Relaxed structures from a DFT study of the fcc Ir(111) / 12.1 H atoms per nm² / fcc Ir(111) junction

They can include metastable forms and reference structures, such as a clean host or a free molecule. Learned potentials proposed many of the starting structures, and made any amorphous part.

The stack (H7Ir88), relaxed in r2SCAN under constraints:
95
Lattice="8.1564 0 0 -4.0782 7.0637 0 0 0 34" pbc="T T F"
Ir 0 1.57 6.5
Ir 2.719 1.57 6.5
Ir 5.438 1.57 6.5
Ir -1.359 3.924 6.5
Ir 1.359 3.924 6.5
Ir 4.078 3.924 6.5
Ir -2.719 6.279 6.5
Ir 0 6.279 6.5
Ir 2.719 6.279 6.5
Ir 1.359 0.785 8.72
Ir 4.078 0.785 8.72
Ir 6.797 0.785 8.72
Ir 0 3.139 8.72
Ir 2.719 3.139 8.72
Ir 5.438 3.139 8.72
Ir -1.359 5.494 8.72
Ir 1.359 5.494 8.72
Ir 4.078 5.494 8.72
Ir -1.357 2.351 10.918
Ir 1.358 2.357 10.903
Ir 4.07 2.359 10.9
Ir 0 4.709 10.922
Ir 2.718 4.714 10.911
Ir 5.425 4.72 10.888
Ir -1.366 7.06 10.903
Ir 1.363 7.056 10.906
Ir 4.072 7.059 10.911
Ir -0.003 1.572 13.121
Ir 5.436 1.567 13.11
Ir -1.397 3.903 13.112
Ir 2.711 1.565 13.157
Ir 1.392 3.907 13.16
Ir 4.082 3.922 13.162
Ir -2.705 6.278 13.164
Ir -0.003 6.321 13.158
Ir 2.715 6.276 13.184
H 0.036 4.721 13.989
H -0.25 1.709 14.933
H 5.67 1.657 14.948
H -1.496 3.651 14.858
Ir 2.75 0.013 15.374
Ir 1.371 2.405 15.403
Ir 4.08 2.363 15.403
Ir 2.693 4.723 15.402
Ir 5.415 4.669 15.391
Ir 1.356 6.993 15.418
Ir 4.06 7.046 15.417
H -1.098 5.346 15.833
H 0.176 3.479 15.922
H 6.792 2.347 16.789
Ir 6.811 0.738 17.623
Ir 1.358 0.78 17.601
Ir 4.092 0.775 17.594
Ir 2.725 3.143 17.605
Ir 5.417 3.154 17.622
Ir -1.334 5.487 17.641
Ir 1.375 5.496 17.618
Ir 4.096 5.498 17.61
Ir 0.044 3.17 17.663
Ir 2.726 1.566 19.836
Ir 5.447 1.563 19.842
Ir -1.351 3.918 19.837
Ir 0.01 6.275 19.841
Ir 0.009 1.563 19.858
Ir 1.373 3.923 19.864
Ir 4.083 3.923 19.855
Ir -2.715 6.278 19.854
Ir 2.72 6.27 19.863
Ir 1.368 2.348 22.083
Ir 4.086 2.348 22.078
Ir -1.353 2.351 22.073
Ir -2.706 4.704 22.082
Ir 0.008 4.706 22.076
Ir 2.731 4.702 22.06
Ir -4.068 7.057 22.052
Ir -1.35 7.061 22.075
Ir 1.364 7.061 22.082
Ir 1.369 0.782 24.273
Ir 4.088 0.782 24.273
Ir 6.806 0.782 24.273
Ir 0.009 3.136 24.273
Ir 2.728 3.136 24.273
Ir 5.447 3.136 24.273
Ir -1.35 5.491 24.273
Ir 1.369 5.491 24.273
Ir 4.088 5.491 24.273
Ir 0.009 1.567 26.493
Ir 2.728 1.567 26.493
Ir 5.447 1.567 26.493
Ir -1.35 3.921 26.493
Ir 1.369 3.921 26.493
Ir 4.088 3.921 26.493
Ir -2.709 6.276 26.493
Ir 0.009 6.276 26.493
Ir 2.728 6.276 26.493

The stack (H7Ir88), relaxed in r2SCAN under constraints:
95
Lattice="8.1564 0 0 -4.0782 7.0637 0 0 0 34" pbc="T T F"
Ir 0 1.57 6.5
Ir 2.719 1.57 6.5
Ir 5.438 1.57 6.5
Ir -1.359 3.924 6.5
Ir 1.359 3.924 6.5
Ir 4.078 3.924 6.5
Ir -2.719 6.279 6.5
Ir 0 6.279 6.5
Ir 2.719 6.279 6.5
Ir 1.359 0.785 8.72
Ir 4.078 0.785 8.72
Ir 6.797 0.785 8.72
Ir 0 3.139 8.72
Ir 2.719 3.139 8.72
Ir 5.438 3.139 8.72
Ir -1.359 5.494 8.72
Ir 1.359 5.494 8.72
Ir 4.078 5.494 8.72
Ir 2.721 0.002 10.937
Ir 5.433 0.009 10.943
Ir 8.154 0.002 10.909
Ir -1.358 2.356 10.919
Ir 1.356 2.354 10.918
Ir 4.077 2.359 10.909
Ir 0 4.705 10.911
Ir 2.716 4.709 10.915
Ir 5.437 4.707 10.916
Ir 2.718 1.559 13.141
Ir 4.08 3.923 13.149
Ir -2.715 6.284 13.133
Ir -0.002 6.277 13.143
Ir 2.71 6.281 13.133
Ir -0.002 1.567 13.161
Ir 5.436 1.572 13.157
Ir -1.362 3.929 13.152
Ir 1.357 3.925 13.156
Ir 2.729 3.167 15.334
Ir 4.086 5.487 15.296
Ir 1.364 0.774 15.385
Ir 4.08 0.791 15.393
Ir 6.787 0.77 15.389
Ir -0.009 3.154 15.384
Ir 5.436 3.156 15.376
Ir -1.364 5.496 15.369
Ir 1.349 5.501 15.362
H 4.104 5.378 16.998
H 2.804 3.429 17.087
Ir 1.343 2.338 17.613
Ir 6.783 2.336 17.591
Ir 4.127 2.378 17.624
Ir -0.036 4.751 17.562
Ir 1.337 7.028 17.593
Ir 4.076 7.014 17.583
Ir -1.338 7.051 17.594
H -1.647 4.019 18.068
H 1.532 4.091 18.137
H 2.67 5.937 18.097
H -2.651 5.956 18.099
H 4.281 3.973 18.18
Ir 0.005 1.542 19.835
Ir 2.716 1.564 19.84
Ir 5.444 1.557 19.832
Ir -0.002 6.26 19.834
Ir -1.362 3.9 19.891
Ir 1.367 3.9 19.905
Ir 4.088 3.896 19.928
Ir -2.721 6.239 19.894
Ir 2.721 6.234 19.89
Ir 1.361 0.772 22.101
Ir 4.081 0.764 22.079
Ir 6.798 0.773 22.096
Ir -0.003 3.106 22.114
Ir 2.71 3.113 22.106
Ir 5.446 3.113 22.106
Ir -1.355 5.474 22.084
Ir 1.356 5.476 22.086
Ir 4.078 5.476 22.082
Ir 1.358 2.333 24.292
Ir 4.077 2.333 24.292
Ir 6.796 2.333 24.292
Ir -0.001 4.688 24.292
Ir 2.718 4.688 24.292
Ir 5.437 4.688 24.292
Ir -1.361 7.042 24.292
Ir 1.358 7.042 24.292
Ir 4.077 7.042 24.292
Ir -0.001 1.548 26.512
Ir 2.718 1.548 26.512
Ir 5.436 1.548 26.512
Ir -1.361 3.903 26.512
Ir 1.358 3.903 26.512
Ir 4.077 3.903 26.512
Ir -2.72 6.257 26.512
Ir -0.001 6.257 26.512
Ir 2.718 6.257 26.512

The stack (H7Ir88), relaxed in r2SCAN under constraints:
95
Lattice="8.1564 0 0 -4.0782 7.0637 0 0 0 34" pbc="T T F"
Ir 0 1.57 6.5
Ir 2.719 1.57 6.5
Ir 5.438 1.57 6.5
Ir -1.359 3.924 6.5
Ir 1.359 3.924 6.5
Ir 4.078 3.924 6.5
Ir -2.719 6.279 6.5
Ir 0 6.279 6.5
Ir 2.719 6.279 6.5
Ir 1.359 0.785 8.72
Ir 4.078 0.785 8.72
Ir 6.797 0.785 8.72
Ir 0 3.139 8.72
Ir 2.719 3.139 8.72
Ir 5.438 3.139 8.72
Ir -1.359 5.494 8.72
Ir 1.359 5.494 8.72
Ir 4.078 5.494 8.72
Ir -1.357 2.352 10.917
Ir 1.358 2.356 10.902
Ir 4.071 2.359 10.905
Ir 0.001 4.71 10.921
Ir 2.718 4.713 10.91
Ir 5.424 4.719 10.891
Ir -1.366 7.06 10.902
Ir 1.364 7.056 10.905
Ir 4.073 7.058 10.91
Ir -0.002 1.57 13.119
Ir 5.439 1.567 13.112
Ir -1.399 3.904 13.11
Ir 2.707 1.566 13.164
Ir 1.392 3.897 13.153
Ir 4.084 3.926 13.165
Ir -2.705 6.277 13.171
Ir -0.008 6.331 13.151
Ir 2.713 6.274 13.17
H 0.029 4.721 13.967
H -0.273 1.692 14.931
H -1.486 3.64 14.853
H 5.693 1.73 14.957
Ir 2.739 0.019 15.383
Ir 5.445 0.009 15.409
Ir 1.343 2.388 15.416
Ir 4.084 2.369 15.426
Ir 2.715 4.689 15.383
Ir 5.441 4.661 15.41
Ir 4.053 7.043 15.426
H 1.11 5.319 15.845
H -1.093 5.364 15.837
H 0.031 3.333 15.941
Ir 1.34 0.776 17.608
Ir 4.091 0.787 17.609
Ir 6.805 0.779 17.627
Ir 2.716 3.136 17.607
Ir 5.463 3.126 17.625
Ir 4.087 5.487 17.611
Ir -0.003 3.128 17.685
Ir -1.349 5.469 17.655
Ir 1.362 5.487 17.66
Ir 2.724 1.565 19.84
Ir 5.447 1.562 19.848
Ir -1.354 3.915 19.845
Ir 4.088 3.916 19.844
Ir 0.01 6.277 19.844
Ir 0.005 1.56 19.866
Ir 1.372 3.92 19.859
Ir -2.719 6.273 19.859
Ir 2.729 6.28 19.864
Ir -1.352 2.349 22.081
Ir 1.37 2.35 22.087
Ir 4.086 2.347 22.083
Ir -2.708 4.702 22.088
Ir 0.009 4.705 22.083
Ir 2.734 4.702 22.05
Ir -4.065 7.057 22.063
Ir -1.348 7.059 22.078
Ir 1.363 7.059 22.088
Ir 1.368 0.78 24.277
Ir 4.087 0.78 24.277
Ir 6.806 0.78 24.277
Ir 0.009 3.134 24.277
Ir 2.728 3.134 24.277
Ir 5.447 3.134 24.277
Ir -1.35 5.489 24.277
Ir 1.368 5.489 24.277
Ir 4.087 5.489 24.277
Ir 0.009 1.564 26.497
Ir 2.728 1.564 26.497
Ir 5.447 1.564 26.497
Ir -1.35 3.919 26.497
Ir 1.368 3.919 26.497
Ir 4.087 3.919 26.497
Ir -2.71 6.273 26.497
Ir 0.009 6.273 26.497
Ir 2.728 6.273 26.497

The stack (H7Ir87), relaxed in r2SCAN under constraints:
94
Lattice="8.1564 0 0 -4.0782 7.0637 0 0 0 34" pbc="T T F"
Ir 0 1.57 6.5
Ir 2.719 1.57 6.5
Ir 5.438 1.57 6.5
Ir -1.359 3.924 6.5
Ir 1.359 3.924 6.5
Ir 4.078 3.924 6.5
Ir -2.719 6.279 6.5
Ir 0 6.279 6.5
Ir 2.719 6.279 6.5
Ir 1.359 0.785 8.72
Ir 4.078 0.785 8.72
Ir 6.797 0.785 8.72
Ir 0 3.139 8.72
Ir 2.719 3.139 8.72
Ir 5.438 3.139 8.72
Ir -1.359 5.494 8.72
Ir 1.359 5.494 8.72
Ir 4.078 5.494 8.72
Ir 0.002 0.001 10.911
Ir -1.357 2.356 10.91
Ir 1.357 2.353 10.911
Ir 4.072 2.351 10.942
Ir -2.717 4.71 10.91
Ir -0.003 4.707 10.911
Ir 2.712 4.705 10.941
Ir -1.362 7.062 10.911
Ir 1.353 7.059 10.941
Ir 5.441 1.571 13.13
Ir 4.082 3.925 13.131
Ir 2.721 6.28 13.131
Ir -0.006 1.566 13.154
Ir 2.714 1.566 13.151
Ir -1.364 3.921 13.153
Ir 1.356 3.921 13.152
Ir -2.724 6.275 13.154
Ir -0.004 6.277 13.152
Ir 6.817 0.795 15.341
Ir 5.457 3.15 15.339
Ir 4.097 5.505 15.341
Ir 1.354 0.781 15.384
Ir 4.099 0.798 15.379
Ir -0.002 3.138 15.375
Ir 2.741 3.15 15.379
Ir -1.361 5.492 15.375
Ir 1.38 5.505 15.379
H 6.865 0.826 17.093
H 5.521 3.186 17.086
H 4.148 5.533 17.093
Ir 2.743 0.007 17.554
Ir 5.444 0.009 17.581
Ir 1.378 2.371 17.554
Ir 4.102 2.367 17.586
Ir 0.017 4.718 17.562
Ir 2.731 4.709 17.581
H -0.12 1.752 18.043
H -2.619 6.081 18.043
H -1.392 3.902 18.062
H 4.06 7.05 18.956
Ir 0 1.616 19.806
Ir 2.728 1.573 19.767
Ir 5.453 1.591 19.778
Ir -1.356 3.924 19.824
Ir 1.369 3.922 19.777
Ir 4.106 3.925 19.778
Ir -2.677 6.253 19.806
Ir 0.004 6.287 19.777
Ir 2.697 6.265 19.781
Ir 1.385 0.798 22.037
Ir 4.104 0.8 22.017
Ir 6.826 0.798 22.008
Ir 0.025 3.152 22.043
Ir 2.746 3.151 22.017
Ir 5.465 3.153 22.01
Ir -1.334 5.506 22.043
Ir 1.378 5.503 22.031
Ir 4.106 5.509 22.008
Ir 0.022 0.01 24.216
Ir 2.741 0.01 24.216
Ir 5.46 0.01 24.216
Ir -1.337 2.365 24.216
Ir 1.382 2.365 24.216
Ir 4.1 2.365 24.216
Ir -2.697 4.719 24.216
Ir 0.022 4.719 24.216
Ir 2.741 4.719 24.216
Ir 0.022 1.58 26.436
Ir 2.741 1.58 26.436
Ir 5.46 1.58 26.436
Ir -1.337 3.935 26.436
Ir 1.382 3.935 26.436
Ir 4.1 3.935 26.436
Ir -2.697 6.289 26.436
Ir 0.022 6.289 26.436
Ir 2.741 6.289 26.436

One of the parted halves (HIr36), relaxed in r2SCAN with the first 18 atoms held:
37
Lattice="8.1564 0 0 -4.0782 7.0637 0 0 0 34" pbc="T T F"
Ir 1.362 2.341 24.275
Ir 4.081 2.341 24.275
Ir 6.8 2.341 24.275
Ir 0.003 4.696 24.275
Ir 2.722 4.696 24.275
Ir 5.44 4.696 24.275
Ir -1.357 7.05 24.275
Ir 1.362 7.05 24.275
Ir 4.081 7.05 24.275
Ir 0.003 1.556 26.495
Ir 2.722 1.556 26.495
Ir 5.44 1.556 26.495
Ir -1.357 3.911 26.495
Ir 1.362 3.911 26.495
Ir 4.081 3.911 26.495
Ir -2.716 6.265 26.495
Ir 0.003 6.265 26.495
Ir 2.722 6.265 26.495
H 2.725 4.695 18.905
Ir 2.724 1.542 19.916
Ir 0.008 1.553 19.918
Ir 5.439 1.555 19.919
Ir -1.356 3.915 19.918
Ir 1.329 3.891 19.89
Ir 4.119 3.889 19.888
Ir -2.703 6.273 19.914
Ir -0.008 6.273 19.915
Ir 2.721 6.307 19.889
Ir 1.364 0.771 22.093
Ir 4.082 0.771 22.094
Ir 6.801 0.766 22.095
Ir 0.009 3.129 22.093
Ir 2.723 3.131 22.088
Ir 5.437 3.129 22.094
Ir -1.355 5.481 22.093
Ir 1.368 5.479 22.087
Ir 4.078 5.478 22.087

One of the parted halves (H5Ir52), relaxed in r2SCAN with the first 18 atoms held:
57
Lattice="8.1564 0 0 -4.0782 7.0637 0 0 0 34" pbc="T T F"
Ir 0 1.57 6.5
Ir 2.719 1.57 6.5
Ir 5.438 1.57 6.5
Ir -1.359 3.924 6.5
Ir 1.359 3.924 6.5
Ir 4.078 3.924 6.5
Ir -2.719 6.279 6.5
Ir 0 6.279 6.5
Ir 2.719 6.279 6.5
Ir 1.359 0.785 8.72
Ir 4.078 0.785 8.72
Ir 6.797 0.785 8.72
Ir 0 3.139 8.72
Ir 2.719 3.139 8.72
Ir 5.438 3.139 8.72
Ir -1.359 5.494 8.72
Ir 1.359 5.494 8.72
Ir 4.078 5.494 8.72
Ir -0.001 0.002 10.908
Ir 2.716 0 10.947
Ir -1.359 2.358 10.917
Ir 1.356 2.356 10.914
Ir 4.077 2.357 10.91
Ir -0.002 4.703 10.912
Ir 2.72 4.71 10.918
Ir 5.435 4.706 10.913
Ir 1.36 7.061 10.947
Ir 2.717 1.581 13.139
Ir 5.435 1.577 13.139
Ir -2.725 6.277 13.138
Ir 2.724 6.279 13.14
Ir 0.002 1.57 13.156
Ir -1.359 3.929 13.156
Ir 1.358 3.932 13.153
Ir 4.078 3.922 13.162
Ir -0.004 6.275 13.153
Ir 1.371 0.756 15.339
Ir 4.078 0.763 15.313
Ir 6.777 0.777 15.343
Ir -0.011 3.167 15.377
Ir 2.74 3.194 15.389
Ir 5.415 3.178 15.384
Ir -1.388 5.474 15.374
Ir 1.386 5.488 15.371
Ir 4.077 5.492 15.36
Ir 2.722 0 17.51
Ir -0.01 0.103 17.512
Ir 4.017 2.239 17.491
Ir 1.363 2.333 17.516
Ir 0.036 4.727 17.514
Ir 1.337 7.051 17.502
Ir -1.361 2.37 17.582
H 1.377 3.9 18.349
H -2.762 6.285 18.302
H 2.741 6.289 18.307
H -1.227 3.894 18.439
H 5.372 2.504 18.607

One of the parted halves (H2Ir36), relaxed in r2SCAN with the first 18 atoms held:
38
Lattice="8.1564 0 0 -4.0782 7.0637 0 0 0 34" pbc="T T F"
Ir 1.362 2.341 24.275
Ir 4.081 2.341 24.275
Ir 6.8 2.341 24.275
Ir 0.003 4.696 24.275
Ir 2.722 4.696 24.275
Ir 5.44 4.696 24.275
Ir -1.357 7.05 24.275
Ir 1.362 7.05 24.275
Ir 4.081 7.05 24.275
Ir 0.003 1.556 26.495
Ir 2.722 1.556 26.495
Ir 5.44 1.556 26.495
Ir -1.357 3.911 26.495
Ir 1.362 3.911 26.495
Ir 4.081 3.911 26.495
Ir -2.716 6.265 26.495
Ir 0.003 6.265 26.495
Ir 2.722 6.265 26.495
H 4.073 3.922 18.241
H -1.338 2.329 18.903
Ir 4.072 3.919 19.823
Ir 0.041 1.536 19.883
Ir 5.41 1.529 19.892
Ir 2.721 1.551 19.92
Ir 1.368 3.922 19.917
Ir -1.347 3.954 19.891
Ir -2.713 6.272 19.921
Ir 0.01 6.263 19.92
Ir 2.718 6.257 19.918
Ir 1.362 0.773 22.087
Ir 4.088 0.781 22.094
Ir 6.801 0.775 22.081
Ir 0.002 3.127 22.081
Ir 2.728 3.129 22.087
Ir 5.44 3.128 22.078
Ir -1.361 5.472 22.095
Ir 1.369 5.478 22.095
Ir 4.082 5.476 22.088

One of the parted halves (H4Ir52), relaxed in r2SCAN with the first 18 atoms held:
56
Lattice="8.1564 0 0 -4.0782 7.0637 0 0 0 34" pbc="T T F"
Ir 0 1.57 6.5
Ir 2.719 1.57 6.5
Ir 5.438 1.57 6.5
Ir -1.359 3.924 6.5
Ir 1.359 3.924 6.5
Ir 4.078 3.924 6.5
Ir -2.719 6.279 6.5
Ir 0 6.279 6.5
Ir 2.719 6.279 6.5
Ir 1.359 0.785 8.72
Ir 4.078 0.785 8.72
Ir 6.797 0.785 8.72
Ir 0 3.139 8.72
Ir 2.719 3.139 8.72
Ir 5.438 3.139 8.72
Ir -1.359 5.494 8.72
Ir 1.359 5.494 8.72
Ir 4.078 5.494 8.72
Ir 2.714 0 10.947
Ir 8.153 0.003 10.904
Ir -1.36 2.358 10.915
Ir 1.356 2.359 10.917
Ir 4.077 2.36 10.911
Ir -2.72 4.713 10.919
Ir -0.001 4.705 10.913
Ir 2.72 4.709 10.914
Ir 1.359 7.062 10.947
Ir 2.722 1.577 13.141
Ir 5.438 1.58 13.14
Ir -1.362 3.929 13.149
Ir 2.724 6.28 13.135
Ir 0 1.57 13.153
Ir 1.356 3.932 13.156
Ir 4.078 3.921 13.159
Ir -2.719 6.279 13.155
Ir 0 6.274 13.153
Ir 1.375 0.76 15.335
Ir 4.078 0.763 15.316
Ir 6.781 0.761 15.335
Ir -0.001 3.168 15.376
Ir 2.733 3.178 15.373
Ir 5.409 3.187 15.388
Ir -1.393 5.48 15.395
Ir 1.393 5.48 15.378
Ir 4.072 5.491 15.357
Ir 2.731 0.019 17.513
Ir 5.415 0.016 17.51
Ir 0.008 0.141 17.517
Ir 4.097 2.263 17.503
Ir 1.35 2.4 17.536
Ir 6.785 2.361 17.519
Ir 0.009 4.729 17.485
H -2.756 6.325 18.324
H 2.758 6.338 18.326
H -1.331 3.905 18.364
H 2.734 2.943 18.473

One of the parted halves (H3Ir36), relaxed in r2SCAN with the first 18 atoms held:
39
Lattice="8.1564 0 0 -4.0782 7.0637 0 0 0 34" pbc="T T F"
Ir 1.362 2.341 24.275
Ir 4.081 2.341 24.275
Ir 6.8 2.341 24.275
Ir 0.003 4.696 24.275
Ir 2.722 4.696 24.275
Ir 5.44 4.696 24.275
Ir -1.357 7.05 24.275
Ir 1.362 7.05 24.275
Ir 4.081 7.05 24.275
Ir 0.003 1.556 26.495
Ir 2.722 1.556 26.495
Ir 5.44 1.556 26.495
Ir -1.357 3.911 26.495
Ir 1.362 3.911 26.495
Ir 4.081 3.911 26.495
Ir -2.716 6.265 26.495
Ir 0.003 6.265 26.495
Ir 2.722 6.265 26.495
H 2.729 1.564 18.238
H -1.349 3.916 18.236
H 2.729 6.269 18.237
Ir 2.727 1.56 19.82
Ir -1.351 3.914 19.819
Ir 2.728 6.269 19.82
Ir 0.005 1.56 19.921
Ir 5.445 1.556 19.921
Ir 1.366 3.911 19.92
Ir 4.083 3.915 19.92
Ir -2.711 6.266 19.921
Ir 0.005 6.27 19.92
Ir 1.365 0.773 22.078
Ir 4.085 0.771 22.078
Ir 6.802 0.775 22.078
Ir 0.007 3.126 22.078
Ir 2.724 3.13 22.078
Ir 5.443 3.127 22.078
Ir -1.354 5.484 22.078
Ir 1.364 5.482 22.078
Ir 4.085 5.48 22.078

One of the parted halves (H6Ir52), relaxed in r2SCAN with the first 18 atoms held:
58
Lattice="8.1564 0 0 -4.0782 7.0637 0 0 0 34" pbc="T T F"
Ir 0 1.57 6.5
Ir 2.719 1.57 6.5
Ir 5.438 1.57 6.5
Ir -1.359 3.924 6.5
Ir 1.359 3.924 6.5
Ir 4.078 3.924 6.5
Ir -2.719 6.279 6.5
Ir 0 6.279 6.5
Ir 2.719 6.279 6.5
Ir 1.359 0.785 8.72
Ir 4.078 0.785 8.72
Ir 6.797 0.785 8.72
Ir 0 3.139 8.72
Ir 2.719 3.139 8.72
Ir 5.438 3.139 8.72
Ir -1.359 5.494 8.72
Ir 1.359 5.494 8.72
Ir 4.078 5.494 8.72
Ir -0.001 0 10.91
Ir 1.359 2.354 10.917
Ir 4.079 2.357 10.912
Ir 6.795 2.355 10.909
Ir 0 4.704 10.917
Ir 2.72 4.706 10.918
Ir 5.436 4.709 10.915
Ir -1.365 7.062 10.945
Ir 1.361 7.059 10.945
Ir 2.721 1.578 13.14
Ir 5.445 1.573 13.137
Ir -1.361 3.918 13.15
Ir -2.722 6.275 13.15
Ir -0.002 6.26 13.14
Ir 2.724 6.277 13.141
Ir 0.003 1.564 13.151
Ir 1.359 3.926 13.164
Ir 4.079 3.919 13.163
Ir 1.385 0.751 15.331
Ir 4.089 0.757 15.298
Ir 6.77 0.768 15.356
Ir -0.008 3.165 15.382
Ir 2.744 3.179 15.375
Ir 5.408 3.171 15.376
Ir -1.383 5.475 15.377
Ir 1.381 5.489 15.375
Ir 4.073 5.492 15.36
Ir 2.71 0.016 17.49
Ir 0.028 0.157 17.516
Ir 4.037 2.266 17.538
Ir 1.367 2.402 17.52
Ir 0.003 4.707 17.507
Ir 1.36 7.056 17.546
Ir -1.355 2.388 17.569
H -2.78 6.301 18.307
H 2.83 6.364 18.336
H 2.765 2.955 18.526
H 5.33 2.72 18.584
H -1.092 3.837 18.572
H 0.837 5.742 18.654

One of the parted halves (HIr36), relaxed in r2SCAN with the first 18 atoms held:
37
Lattice="8.1564 0 0 -4.0782 7.0637 0 0 0 34" pbc="T T F"
Ir 1.362 2.341 24.275
Ir 4.081 2.341 24.275
Ir 6.8 2.341 24.275
Ir 0.003 4.696 24.275
Ir 2.722 4.696 24.275
Ir 5.44 4.696 24.275
Ir -1.357 7.05 24.275
Ir 1.362 7.05 24.275
Ir 4.081 7.05 24.275
Ir 0.003 1.556 26.495
Ir 2.722 1.556 26.495
Ir 5.44 1.556 26.495
Ir -1.357 3.911 26.495
Ir 1.362 3.911 26.495
Ir 4.081 3.911 26.495
Ir -2.716 6.265 26.495
Ir 0.003 6.265 26.495
Ir 2.722 6.265 26.495
H 4.088 2.345 18.905
Ir 2.691 1.537 19.889
Ir 5.481 1.536 19.888
Ir 0.007 1.562 19.918
Ir -1.34 3.919 19.914
Ir 1.354 3.92 19.915
Ir 4.085 3.954 19.888
Ir -2.708 6.264 19.918
Ir 0.008 6.252 19.915
Ir 2.723 6.265 19.918
Ir 1.371 0.776 22.093
Ir 4.085 0.777 22.087
Ir 6.798 0.775 22.094
Ir 0.006 3.127 22.092
Ir 2.729 3.125 22.087
Ir 5.44 3.125 22.087
Ir -1.353 5.481 22.092
Ir 1.365 5.482 22.093
Ir 4.084 5.476 22.094

One of the parted halves (H5Ir52), relaxed in r2SCAN with the first 18 atoms held:
57
Lattice="8.1564 0 0 -4.0782 7.0637 0 0 0 34" pbc="T T F"
Ir 0 1.57 6.5
Ir 2.719 1.57 6.5
Ir 5.438 1.57 6.5
Ir -1.359 3.924 6.5
Ir 1.359 3.924 6.5
Ir 4.078 3.924 6.5
Ir -2.719 6.279 6.5
Ir 0 6.279 6.5
Ir 2.719 6.279 6.5
Ir 1.359 0.785 8.72
Ir 4.078 0.785 8.72
Ir 6.797 0.785 8.72
Ir 0 3.139 8.72
Ir 2.719 3.139 8.72
Ir 5.438 3.139 8.72
Ir -1.359 5.494 8.72
Ir 1.359 5.494 8.72
Ir 4.078 5.494 8.72
Ir 8.154 0 10.909
Ir -1.36 2.358 10.912
Ir 1.359 2.356 10.921
Ir 4.079 2.358 10.912
Ir -2.72 4.711 10.916
Ir 0.001 4.703 10.913
Ir 2.719 4.706 10.913
Ir -1.363 7.062 10.945
Ir 1.36 7.059 10.947
Ir 2.724 1.577 13.14
Ir 5.444 1.577 13.137
Ir -1.361 3.922 13.148
Ir -2.723 6.277 13.148
Ir 2.723 6.276 13.14
Ir 0 1.565 13.153
Ir 1.357 3.929 13.16
Ir 4.08 3.921 13.158
Ir -0.001 6.272 13.153
Ir 1.387 0.756 15.332
Ir 4.087 0.759 15.312
Ir 6.773 0.752 15.349
Ir 0.004 3.166 15.376
Ir 2.739 3.181 15.375
Ir 5.408 3.188 15.385
Ir -1.383 5.48 15.375
Ir 1.377 5.48 15.379
Ir 4.072 5.492 15.358
Ir 2.715 0.029 17.498
Ir 0.035 0.155 17.514
Ir 4.109 2.254 17.502
Ir 1.369 2.402 17.527
Ir 6.778 2.357 17.51
Ir -0.042 4.683 17.514
Ir 1.364 7.061 17.566
H -2.761 6.325 18.332
H 2.761 2.974 18.443
H 2.827 6.398 18.371
H -1.311 3.87 18.452
H 0.846 5.73 18.628

One of the parted halves (H2Ir36), relaxed in r2SCAN with the first 18 atoms held:
38
Lattice="8.1564 0 0 -4.0782 7.0637 0 0 0 34" pbc="T T F"
Ir 1.362 2.341 24.275
Ir 4.081 2.341 24.275
Ir 6.8 2.341 24.275
Ir 0.003 4.696 24.275
Ir 2.722 4.696 24.275
Ir 5.44 4.696 24.275
Ir -1.357 7.05 24.275
Ir 1.362 7.05 24.275
Ir 4.081 7.05 24.275
Ir 0.003 1.556 26.495
Ir 2.722 1.556 26.495
Ir 5.44 1.556 26.495
Ir -1.357 3.911 26.495
Ir 1.362 3.911 26.495
Ir 4.081 3.911 26.495
Ir -2.716 6.265 26.495
Ir 0.003 6.265 26.495
Ir 2.722 6.265 26.495
H 4.093 3.895 18.242
H 0.002 0.008 18.903
Ir 4.085 3.899 19.824
Ir 0.006 1.599 19.883
Ir 2.735 1.556 19.917
Ir 5.433 1.557 19.918
Ir -1.348 3.91 19.92
Ir 1.359 3.913 19.92
Ir -2.673 6.253 19.891
Ir 0.005 6.272 19.92
Ir 2.684 6.253 19.892
Ir 1.363 0.77 22.081
Ir 4.082 0.778 22.095
Ir 6.804 0.771 22.081
Ir 0.004 3.125 22.087
Ir 2.729 3.13 22.087
Ir 5.438 3.129 22.088
Ir -1.366 5.481 22.095
Ir 1.374 5.482 22.094
Ir 4.083 5.479 22.078

One of the parted halves (H4Ir52), relaxed in r2SCAN with the first 18 atoms held:
56
Lattice="8.1564 0 0 -4.0782 7.0637 0 0 0 34" pbc="T T F"
Ir 0 1.57 6.5
Ir 2.719 1.57 6.5
Ir 5.438 1.57 6.5
Ir -1.359 3.924 6.5
Ir 1.359 3.924 6.5
Ir 4.078 3.924 6.5
Ir -2.719 6.279 6.5
Ir 0 6.279 6.5
Ir 2.719 6.279 6.5
Ir 1.359 0.785 8.72
Ir 4.078 0.785 8.72
Ir 6.797 0.785 8.72
Ir 0 3.139 8.72
Ir 2.719 3.139 8.72
Ir 5.438 3.139 8.72
Ir -1.359 5.494 8.72
Ir 1.359 5.494 8.72
Ir 4.078 5.494 8.72
Ir 2.714 0 10.947
Ir 8.153 0.003 10.904
Ir -1.361 2.358 10.915
Ir 1.355 2.359 10.917
Ir 4.077 2.36 10.912
Ir -2.721 4.713 10.918
Ir -0.002 4.705 10.913
Ir 2.719 4.709 10.914
Ir 1.358 7.062 10.947
Ir 2.721 1.578 13.141
Ir 5.437 1.58 13.14
Ir -1.363 3.93 13.149
Ir 2.723 6.28 13.135
Ir -0.001 1.57 13.153
Ir 1.355 3.933 13.156
Ir 4.077 3.922 13.159
Ir -2.72 6.279 13.155
Ir 0 6.274 13.153
Ir 1.374 0.761 15.335
Ir 4.077 0.763 15.316
Ir 6.78 0.761 15.335
Ir -0.001 3.168 15.376
Ir 2.732 3.178 15.373
Ir 5.407 3.187 15.388
Ir -1.394 5.48 15.395
Ir 1.391 5.48 15.378
Ir 4.071 5.491 15.357
Ir 2.729 0.02 17.514
Ir 5.414 0.015 17.51
Ir 0.007 0.141 17.517
Ir 4.097 2.262 17.504
Ir 1.349 2.4 17.536
Ir 6.783 2.362 17.519
Ir 0.006 4.729 17.485
H -2.757 6.327 18.326
H 2.758 6.339 18.327
H -1.333 3.905 18.364
H 2.734 2.941 18.472
